Relaxed structures: Pbcm CaNb2O4(011) on P3221 SiO2(01-11)

1 cell of CaNb2O4(011) on 2 of SiO2(01-11), with [100] along [2-1-10]; the film is strained by +3.4% and −3.5% in the plane and −0.2% along its normal. The learned potential PET-MAD placed the film on the substrate, for up to three pairs of terminations. DFT then relaxed up to 6 Å on each side of the interface, with the rest of the substrate held and the rest of the film rigid, and the same atoms of each slab alone.

The strained slab of Pbcm CaNb2O4(011) alone (18 Ca, 36 Nb and 72 O atoms), relaxed in r2SCAN+rVV10:
126
Lattice="4.874 0 0 0 13.6808 0 0 0 38.4" pbc="T T F"
Nb 3.286 10.287 7.593
O 1.915 4.392 7.947
O 1.891 11.508 8.048
O 4.272 8.519 8.12
O 4.179 1.692 8.271
Ca 0.267 13.119 8.63
Ca 0.429 5.9 8.748
Nb 2.632 2.888 8.79
Nb 1.011 9.607 8.806
O 1.718 1.04 9.373
O 1.767 7.723 9.405
O 4.237 10.756 9.398
O 4.17 3.967 9.548
Nb 0.095 2.117 10.11
Nb 3.439 8.83 10.051
O 4.193 0.146 10.695
O 1.759 3.234 10.671
O 4.244 6.962 10.741
O 1.825 10.013 10.686
Nb 2.546 1.342 11.348
Nb 1.005 8.167 11.357
Ca 3.305 11.662 11.365
Ca 3.275 4.706 11.456
O 4.172 2.523 12.044
O 4.238 9.376 11.962
O 1.752 13.155 12.039
O 1.827 6.349 12.067
Nb 0.12 0.608 12.641
Nb 3.445 7.514 12.675
O 1.724 1.776 13.243
O 1.815 8.646 13.263
O 4.26 5.59 13.354
O 4.181 12.413 13.392
Ca 0.273 3.417 13.985
Nb 1.024 6.803 13.972
Ca 0.274 10.183 13.966
Nb 2.539 13.644 13.974
O 4.186 1.19 14.553
O 4.262 8.014 14.594
O 1.811 4.96 14.679
O 1.722 11.828 14.7
Nb 3.452 6.102 15.263
Nb 0.11 13.016 15.294
O 1.752 0.476 15.876
O 1.843 7.288 15.856
O 4.251 4.246 16.002
O 4.173 11.103 15.967
Ca 3.29 2.015 16.58
Nb 1.024 5.475 16.585
Ca 3.288 8.931 16.598
Nb 2.538 12.315 16.585
O 4.255 6.703 17.166
O 4.179 13.527 17.205
O 1.837 3.659 17.311
O 1.748 10.472 17.294
Nb 3.451 4.847 17.906
Nb 0.111 11.614 17.876
O 1.815 5.99 18.487
O 1.724 12.8 18.468
O 4.26 2.934 18.578
O 4.181 9.757 18.616
Ca 0.273 0.761 19.21
Nb 1.024 4.148 19.196
Ca 0.274 7.527 19.191
Nb 2.539 10.988 19.198
O 4.262 5.358 19.819
O 4.186 12.215 19.778
O 1.811 2.304 19.904
O 1.722 9.172 19.925
Nb 3.452 3.446 20.488
Nb 0.11 10.361 20.519
O 1.843 4.632 21.081
O 1.752 11.501 21.101
O 4.251 1.59 21.227
O 4.173 8.447 21.192
Nb 1.024 2.819 21.809
Ca 3.288 6.275 21.823
Nb 2.538 9.659 21.81
Ca 3.29 13.039 21.805
O 4.255 4.047 22.39
O 4.179 10.871 22.43
O 1.837 1.004 22.536
O 1.748 7.816 22.518
Nb 3.451 2.191 23.131
Nb 0.111 8.958 23.1
O 1.815 3.334 23.712
O 1.724 10.145 23.693
O 4.26 0.278 23.803
O 4.181 7.101 23.841
Nb 1.024 1.492 24.421
Ca 0.274 4.871 24.416
Nb 2.539 8.332 24.423
Ca 0.273 11.786 24.435
O 4.262 2.702 25.043
O 4.186 9.559 25.003
O 1.722 6.516 25.15
O 1.811 13.329 25.129
Nb 3.442 0.771 25.72
Nb 0.109 7.68 25.752
O 1.814 1.938 26.328
O 4.149 5.761 26.345
O 1.743 8.8 26.363
O 4.239 12.589 26.434
Ca 3.266 3.57 26.933
Nb 1.008 0.123 27.031
Nb 2.527 6.932 27.045
Ca 3.304 10.299 27.018
O 4.243 1.315 27.662
O 1.717 5.051 27.708
O 4.171 8.117 27.701
O 1.82 11.956 27.701
Nb 0.067 6.165 28.257
Nb 3.44 13.129 28.34
O 4.191 4.298 28.845
O 1.77 0.523 28.99
O 1.701 7.204 29.026
O 4.188 11.166 29.007
Ca 0.411 2.364 29.61
Nb 2.645 5.408 29.575
Nb 1.018 12.306 29.565
Ca 0.198 8.823 29.795
O 4.132 6.587 30.132
O 4.269 13.374 30.311
O 1.928 3.871 30.356
O 1.769 10.441 30.404
Nb 3.206 11.685 30.78
